Relaxed surfaces of AcYO3 (Pnma)

Miller indices refer to the conventional cell with roughly a = 6.1 Å, b = 8.6 Å, c = 6.0 Å. A slab's termination, or an adsorbate's site, needn't be the most stable one. Unless it was free, the lattice is the bulk crystal's, which may come from another functional.

A (100) slab (8 Ac, 24 O and 8 Y atoms), relaxed in r2SCAN:
40
Lattice="6.0133 0 0 0 8.619 0 0 0 27.5375" pbc="T T F"
O 3.913 4.437 8.309
O 3.913 8.491 8.309
O 0.66 6.464 8.841
Ac 3.127 2.155 8.967
Y 5.894 4.416 9.208
Y 5.894 8.512 9.208
Ac 3.009 6.464 9.318
O 5.513 2.155 9.363
O 1.76 0.542 10.385
O 1.76 3.768 10.385
O 4.928 4.816 11.071
O 4.928 8.113 11.071
Ac 0.182 2.155 11.896
O 2.358 6.464 11.883
Y 3.036 4.333 12.192
Y 3.036 8.596 12.192
O 3.71 2.155 12.378
Ac 5.984 6.464 12.6
O 1.268 0.52 13.484
O 1.268 3.79 13.484
O 4.274 4.829 14.054
O 4.274 8.099 14.054
Ac 2.977 2.155 14.938
O 0.704 6.464 15.16
Y 0.029 0.023 15.345
Y 0.029 4.286 15.345
Ac 3.188 6.464 15.642
O 5.365 2.155 15.655
O 1.921 0.507 16.467
O 1.921 3.803 16.467
O 4.767 4.851 17.153
O 4.767 8.077 17.153
Ac 0.003 2.155 18.219
O 2.507 6.464 18.175
Y 2.888 0.107 18.33
Y 2.888 4.203 18.33
Ac 0.121 6.464 18.571
O 3.666 2.155 18.697
O 0.906 0.128 19.229
O 0.906 4.182 19.229

A (001) slab (16 Ac, 48 O and 16 Y atoms), relaxed in r2SCAN:
80
Lattice="8.619 0 0 0 12.3541 0 0 0 27.2156" pbc="T T F"
O 4.38 2.223 8.291
O 8.528 2.223 8.291
O 4.38 8.4 8.291
O 8.528 8.4 8.291
O 2.144 5.791 8.429
O 2.144 11.968 8.429
Ac 2.144 3.357 8.806
Ac 2.144 9.534 8.806
Ac 6.454 3.275 9.012
Ac 6.454 9.452 9.012
Y 0.067 0.205 9.1
Y 4.222 0.205 9.1
Y 0.067 6.382 9.1
Y 4.222 6.382 9.1
O 6.454 5.839 9.248
O 6.454 12.016 9.248
O 0.454 4.374 10.332
O 3.835 4.374 10.332
O 0.454 10.551 10.332
O 3.835 10.551 10.332
O 0.372 1.014 11.043
O 3.917 1.014 11.043
O 0.372 7.191 11.043
O 3.917 7.191 11.043
O 6.454 2.704 11.306
O 6.454 8.881 11.306
Ac 2.144 5.776 12.01
Ac 2.144 11.953 12.01
Y 4.297 2.992 12.051
Y 8.61 2.992 12.051
Y 4.297 9.169 12.051
Y 8.61 9.169 12.051
Ac 6.454 0.173 12.167
Ac 6.454 6.35 12.167
O 2.144 3.261 12.736
O 2.144 9.438 12.736
O 4.921 4.765 13.348
O 7.987 4.765 13.348
O 4.921 10.942 13.348
O 7.987 10.942 13.348
O 4.921 1.676 13.817
O 7.987 1.676 13.817
O 4.921 7.853 13.817
O 7.987 7.853 13.817
O 2.144 0.172 14.429
O 2.144 6.349 14.429
Ac 6.454 3.262 14.998
Ac 6.454 9.439 14.998
Y 4.297 6.08 15.114
Y 8.61 6.08 15.114
Y 4.297 12.257 15.114
Y 8.61 12.257 15.114
Ac 2.144 2.687 15.155
Ac 2.144 8.864 15.155
O 6.454 5.792 15.859
O 6.454 11.969 15.859
O 0.372 4.103 16.122
O 3.917 4.103 16.122
O 0.372 10.28 16.122
O 3.917 10.28 16.122
O 0.454 1.285 16.833
O 3.835 1.285 16.833
O 0.454 7.462 16.833
O 3.835 7.462 16.833
O 6.454 2.75 17.916
O 6.454 8.927 17.916
Y 0.067 3.293 18.065
Y 4.222 3.293 18.065
Y 0.067 9.47 18.065
Y 4.222 9.47 18.065
Ac 6.454 0.186 18.153
Ac 6.454 6.364 18.153
Ac 2.144 0.268 18.359
Ac 2.144 6.445 18.359
O 2.144 2.703 18.735
O 2.144 8.88 18.735
O 4.38 5.312 18.874
O 8.528 5.312 18.874
O 4.38 11.489 18.874
O 8.528 11.489 18.874

A (121) slab (16 Ac, 48 O and 16 Y atoms), relaxed in r2SCAN:
80
Lattice="8.6207 0 0 -0.2315 12.1881 0 0 0 27.5825" pbc="T T F"
O 6.298 3.59 8.284
O 1.927 5.382 8.408
O 6.433 9.848 8.428
O 1.892 11.618 8.36
O 4.293 7.269 8.643
Ac 4.311 4.753 9.078
Ac 8.404 4.637 9.181
Y 2.194 7.398 9.225
Y 2.233 1.366 9.26
Y 6.542 1.679 9.294
Y 6.293 7.853 9.29
Ac 4.23 10.681 9.324
O 0.156 2.19 9.417
Ac 0.027 10.487 9.404
O 4.477 0.919 9.454
O -0.058 7.658 9.598
O 2.336 9.44 10.279
O 6.161 5.804 10.374
O 2.979 3.216 10.546
O 7.02 12.031 10.506
O 5.651 8.934 11.03
O 1.913 0.383 11.162
O 6.293 2.625 11.228
O 2.524 6.494 11.159
O 0.076 4.547 11.613
Ac 4.185 1.591 12.128
Ac -0.031 1.664 12.094
O -0.058 9.923 12.061
Y 6.435 10.688 12.232
O 4.233 11.296 12.216
Y 2.245 4.531 12.253
Y 6.543 4.621 12.291
Ac 0.293 7.472 12.261
Y 2.07 10.609 12.272
Ac 4.429 7.437 12.497
O 4.392 4.772 12.927
O 6.845 6.625 13.331
O 1.888 2.665 13.423
O 2.551 8.749 13.433
O 7.317 0.176 13.624
O 1.535 5.921 13.958
O 6.07 9.537 14.149
O 6.964 3.432 14.16
O 1.776 11.661 14.251
O 4.46 1.325 14.655
Ac 4.191 10.848 15.085
Y 2.309 1.477 15.291
Y 6.607 1.566 15.33
Y 6.551 7.676 15.311
Ac 8.327 10.813 15.322
O 4.388 6.989 15.366
Y 2.186 7.597 15.35
Ac 0.263 4.433 15.489
Ac 4.667 4.506 15.455
O 0.058 8.362 15.521
O 0.155 1.55 15.97
O 2.559 3.472 16.354
O 6.939 5.714 16.421
O 6.096 11.791 16.424
O 2.97 9.351 16.553
O 5.873 2.881 17.036
O 1.6 6.254 17.077
O 2.691 0.294 17.209
O 6.285 8.845 17.304
O 0.058 10.627 17.984
O 4.375 5.178 18.128
O 0.076 3.907 18.166
Ac -0.027 7.798 18.178
Y 2.31 4.418 18.289
Y 6.619 4.731 18.322
Ac 4.391 7.605 18.259
Y 2.328 10.432 18.293
Ac 0.449 1.461 18.401
Y 6.427 10.888 18.358
Ac 4.541 1.344 18.505
O 4.328 11.016 18.94
O 6.926 0.715 19.174
O 6.729 6.667 19.222
O 2.187 8.437 19.155
O 2.554 2.507 19.298

A (110) slab (12 Ac, 36 O and 12 Y atoms), relaxed in r2SCAN:
60
Lattice="6.0133 0 0 0 10.6039 0 0 0 31.3357" pbc="T T F"
Ac 5.989 8.741 8.119
O 0.982 0.272 8.447
O 3.724 9.029 8.485
O 5.167 6.519 8.786
Y 3.196 7.094 9.511
Y 0.048 1.814 9.578
O 1.234 8.285 10.116
Ac 2.789 10.408 10.346
O 2.318 5.307 10.425
O 5.008 3.364 10.741
O 1.724 2.056 10.812
O 5.24 0.295 10.856
Ac 0.002 5.636 10.902
O 4.144 7.853 11.274
Y 3.04 3.661 11.751
Y 5.962 9.002 11.99
O 1.777 10.088 12.617
O 0.64 7.083 12.934
Ac 0.071 1.836 12.989
O 4.143 5.16 13.136
O 1.229 4.007 13.184
O 3.674 2.113 13.374
Ac 3.037 7.373 13.468
O 4.792 9.592 13.758
Y 3.005 0.188 14.396
Y 5.979 5.478 14.389
O 1.243 1.391 15.132
Ac 2.904 3.601 15.335
O 2.324 8.901 15.482
O 1.795 5.838 15.669
O 4.801 6.947 15.667
O 5.331 3.883 15.854
Ac 5.91 9.184 16.001
O 4.25 0.789 16.204
Y 6.011 1.993 16.939
Y 2.972 7.307 16.947
O 1.785 3.193 17.578
Ac 0.031 5.412 17.868
O 0.667 0.068 17.962
O 1.136 7.625 18.2
O 4.236 8.778 18.151
Ac 3.078 0.345 18.347
O 3.647 5.702 18.402
O 4.784 2.697 18.718
Y 2.956 3.783 19.345
Y 0.034 9.124 19.584
O 1.138 4.931 20.062
Ac 3.008 7.148 20.434
O 4.731 0.125 20.524
O 2.234 1.886 20.48
O 2.001 9.421 20.594
O 5.325 7.478 20.911
Ac 5.795 2.377 20.99
O 4.241 4.5 21.22
Y 3.054 0.367 21.758
Y 0.189 5.691 21.824
O 2.16 6.266 22.55
O 3.989 1.909 22.889
O 0.717 3.755 22.851
Ac 2.982 4.044 23.216
